Relaxed crystal structures

La (Im-3m), relaxed in r2SCAN:
{"group": "Im-3m", "cell": {"a": 4.246}, "sites": [["La", "2a", 0, 0, 0]]}

LaScGe (I4/mmm), relaxed in PBEsol:
{"group": "I4/mmm", "cell": {"a": 4.307, "c": 16.043}, "sites": [["La", "4e", 0, 0, 0.1773], ["Sc", "4c", 0, 0.5, 0], ["Ge", "4e", 0, 0, 0.3809]]}

Sc6Co5 (I4/mmm), relaxed in r2SCAN:
{"group": "I4/mmm", "cell": {"a": 3.153, "c": 36.494}, "sites": [["Sc", "4e", 0, 0, 0.4571], ["Sc", "4e", 0, 0, 0.3715], ["Sc", "4e", 0, 0, 0.2867], ["Co", "2a", 0, 0, 0], ["Co", "4e", 0, 0, 0.0862], ["Co", "4e", 0, 0, 0.1736]]}
